Relaxed surfaces of SnWO4 (Pnna)

Miller indices refer to the conventional cell with roughly a = 5.6 Å, b = 11.6 Å, c = 5.0 Å. A slab's termination, or an adsorbate's site, needn't be the most stable one. Unless it was free, the lattice is the bulk crystal's, which may come from another functional.

A (010) slab (16 O, 4 Sn and 4 W atoms), relaxed in r2SCAN:
24
Lattice="5.0175 0 0 0 5.6289 0 0 0 26.4535" pbc="T T F"
Sn 3.777 4.443 7.827
O 4.401 0.63 8.635
O 0.459 3.625 8.693
O 2.426 2.107 9.739
O 2.726 4.753 9.736
W 3.742 1.057 10.295
W 1.231 3.818 10.35
O 4.915 2.313 10.87
O 0.241 5.175 10.907
O 2.986 0.548 11.942
O 1.985 3.357 12.048
Sn 1.444 1.43 13.184
Sn 3.574 4.198 13.269
O 3.032 2.272 14.406
O 2.031 5.081 14.511
O 4.777 0.453 15.547
O 0.102 3.316 15.584
W 3.786 1.811 16.103
W 1.276 4.572 16.159
O 2.291 0.876 16.717
O 2.592 3.522 16.714
O 4.559 2.003 17.76
O 0.616 4.999 17.818
Sn 1.241 1.186 18.626

A (010) slab with CO added as an adsorbate (1 C, 17 O, 4 Sn and 4 W atoms), relaxed in r2SCAN with the first 17 atoms held:
26
Lattice="5.0175 0 0 0 5.6289 0 0 0 26.4535" pbc="T T F"
Sn 3.777 4.443 6.577
O 4.401 0.63 7.385
O 0.459 3.625 7.443
O 2.426 2.107 8.489
O 2.726 4.753 8.486
W 3.742 1.057 9.045
W 1.231 3.818 9.1
O 4.915 2.313 9.62
O 0.241 5.175 9.657
O 2.986 0.548 10.692
O 1.985 3.357 10.798
Sn 1.444 1.43 11.934
Sn 3.574 4.198 12.019
O 3.032 2.272 13.156
O 2.031 5.081 13.261
O 4.777 0.453 14.297
O 0.102 3.316 14.334
W 3.784 1.81 14.852
W 1.276 4.572 14.909
O 2.291 0.874 15.464
O 2.593 3.523 15.466
O 4.553 2.004 16.513
O 0.615 4.999 16.568
Sn 1.243 1.191 17.381
O 3.315 4.348 18.764
C 4.19 3.682 19.012

A (010) slab with H2O added as an adsorbate (2 H, 17 O, 4 Sn and 4 W atoms), relaxed in r2SCAN with the first 17 atoms held:
27
Lattice="5.0175 0 0 0 5.6289 0 0 0 26.4535" pbc="T T F"
Sn 3.777 4.443 6.577
O 4.401 0.63 7.385
O 0.459 3.625 7.443
O 2.426 2.107 8.489
O 2.726 4.753 8.486
W 3.742 1.057 9.045
W 1.231 3.818 9.1
O 4.915 2.313 9.62
O 0.241 5.175 9.657
O 2.986 0.548 10.692
O 1.985 3.357 10.798
Sn 1.444 1.43 11.934
Sn 3.574 4.198 12.019
O 3.032 2.272 13.156
O 2.031 5.081 13.261
O 4.777 0.453 14.297
O 0.102 3.316 14.334
W 3.786 1.807 14.868
W 1.263 4.583 14.895
O 2.284 0.865 15.466
O 2.581 3.537 15.463
O 4.544 1.996 16.505
O 0.589 5.004 16.579
Sn 1.349 1.142 17.425
H 3.99 4.918 17.385
H 2.801 4.111 17.873
O 3.218 4.972 17.986
